Relaxed surfaces of Be8ZrSn7As12P4 (P1)

Miller indices refer to the conventional cell with roughly a = 7.8 Å, b = 12.5 Å, c = 7.8 Å, alpha = 71.7°, beta = 90.0°, gamma = 71.7°. A slab's termination, or an adsorbate's site, needn't be the most stable one. Unless it was free, the lattice is the bulk crystal's, which may come from another functional.

A (01-1) slab (24 As, 16 Be, 8 P, 14 Sn and 2 Zr atoms), relaxed in r2SCAN with the first 24 atoms held:
64
Lattice="7.8668 0 0 -3.9131 16.2452 0 0 0 25.6625" pbc="T T F"
Zr -2.877 13.688 10.818
Be 1.047 13.592 10.924
P 1.223 11.408 11.114
As 4.754 11.153 11.385
Sn 3.026 0.756 11.583
Be 6.847 0.803 11.608
As 2.821 14.774 11.767
As -0.734 14.447 12.09
Sn 1.037 4.126 12.225
Be 4.973 4.036 12.282
P 5.14 1.858 12.473
As 0.821 1.572 12.733
Be -0.977 7.486 12.93
Sn 3.041 7.466 12.929
As -1.146 5.219 13.13
As 3.21 4.91 13.429
Be 4.982 10.723 13.624
Sn 1.048 10.822 13.582
P 5.173 8.544 13.783
As 0.835 8.263 14.096
Be -0.961 14.185 14.342
Sn 3.062 14.159 14.29
As -1.139 11.913 14.49
As 3.224 11.603 14.788
Sn 4.959 0.294 7.7
As -1.655 10.861 7.695
As 3.776 10.488 7.86
Sn 2.963 12.879 8.078
Be -1.238 12.994 8.099
P -2.836 14.365 8.304
Sn 6.87 3.642 8.564
As 0.69 13.974 8.686
Be 0.946 0.212 8.776
As 2.823 1.361 9.032
Sn 4.976 6.994 9.085
As 6.924 1.094 9.376
Be 2.908 3.576 9.442
P 1.127 4.698 9.757
As 4.81 4.514 10.054
Be 1.077 6.824 10.056
Sn -0.926 10.321 10.183
Be 2.996 10.349 10.257
As 2.878 8.069 10.371
As -0.818 7.759 10.676
Be 0.997 1.465 14.965
Sn 5.006 1.633 15.025
P -2.725 15.395 15.117
As 0.87 15.209 15.359
As 2.713 2.867 15.601
Sn -0.904 4.958 15.733
Be 2.969 5.141 15.76
P 1.222 6.493 16.048
As 7.196 2.343 16.311
Zr 4.948 8.415 16.314
Be 0.998 8.568 16.557
As 4.769 5.891 16.847
As 2.796 10.014 16.75
Sn -0.927 11.589 17.219
Be 0.561 14.434 17.347
Sn -2.003 14.706 17.438
As -0.808 9.042 17.679
Be 2.783 11.997 17.731
As 4.776 12.632 18.448
P 0.973 12.769 18.402

A (021) slab (24 As, 16 Be, 8 P, 14 Sn and 2 Zr atoms), relaxed in r2SCAN with the first 25 atoms held:
64
Lattice="7.8668 0 0 -3.8963 16.3121 0 0 0 25.5824" pbc="T T F"
Be 1.038 2.656 10.746
As -1.133 13.055 10.866
As 3.23 13.37 11.159
Be 2.945 15.629 11.302
Sn -0.876 15.607 11.35
P 1.229 9.711 11.553
As 4.76 9.996 11.793
Sn 1.053 12.207 12.005
Be -2.879 12.255 12.101
As -1.146 6.329 12.217
As 3.21 6.644 12.509
Sn -0.899 8.889 12.675
Be 2.938 8.906 12.672
P 1.219 2.99 12.907
As 4.768 3.286 13.178
Sn 1.037 5.485 13.358
Be 4.973 5.546 13.444
As 2.833 15.911 13.564
As -0.723 16.252 13.874
Be 2.946 2.203 14.013
Sn 6.97 2.153 14.041
P -2.689 12.532 14.269
As 0.841 12.86 14.532
Zr -2.866 15.023 14.7
Be 1.058 15.135 14.791
P -2.722 13.895 7.225
As 1.136 14.236 7.162
Be -0.756 13.244 7.704
As 2.861 10.472 8.109
Sn -1.887 16.014 8.093
Be 0.656 15.859 8.425
Sn 3.073 13.042 8.474
As -0.724 11.405 8.948
P 5.137 7.17 8.956
Zr 5.034 9.664 9.202
Be 1.077 9.982 9.308
As 2.667 3.62 9.35
As 0.768 7.709 9.48
Sn 2.988 6.228 9.904
Be -1.027 6.295 9.874
As -0.684 4.046 10.038
P 5.137 0.284 10.29
As 0.797 0.402 10.371
Sn 4.877 2.875 10.551
As 2.926 9.163 14.949
As -0.798 9.489 15.246
Sn 3.061 11.726 15.44
Be -1.027 11.757 15.391
P 5.123 5.912 15.576
Be 1.015 8.301 15.579
As 0.943 6.091 15.912
As 3.055 2.511 16.248
Be -0.95 4.966 16.177
Sn 4.998 8.327 16.493
As 7.086 2.761 16.6
Be 1.131 1.703 16.813
P 1.365 15.368 16.938
Sn 3.178 5.042 17.087
As -2.966 15.842 17.264
Sn -0.846 14.295 17.487
Be 3.223 14.413 17.463
As -1.71 11.921 17.77
Sn 4.981 1.568 17.893
As 3.729 12.302 17.925

A (010) slab (12 As, 8 Be, 4 P, 7 Sn and 1 Zr atoms), relaxed in r2SCAN with the first 16 atoms held:
32
Lattice="7.8668 0 0 0.0056 7.8796 0 0 0 24.7946" pbc="T T F"
P 5.14 2.763 10.296
As 0.821 3.15 10.305
P 1.225 6.705 10.297
As 4.774 7.107 10.291
Be 2.952 6.891 11.642
Sn 3.026 2.949 11.7
Be 6.847 2.932 11.65
Sn 6.975 6.874 11.696
As 2.769 0.76 13.1
As 7.132 1.191 13.097
As 6.734 4.69 13.102
As 3.179 5.15 13.093
Sn 4.955 0.925 14.51
Be 1.023 1.026 14.547
Zr 1.036 4.823 14.537
Be 4.96 4.966 14.527
As 3.121 1.731 7.368
As 2.772 4.191 7.407
As 7.127 5.676 7.698
As 6.625 0.051 7.906
Sn 4.829 4.868 8.831
Sn 1.115 0.951 8.863
Be 4.656 1.149 8.964
Be 1.198 4.931 8.975
P 1.107 2.686 15.938
As 4.899 3.094 15.942
P 5.038 6.688 15.893
As 0.956 7.109 15.901
Be 2.888 3.525 16.54
Be 6.96 6.182 16.464
Sn 2.934 5.986 17.226
Sn 7.096 3.761 17.312
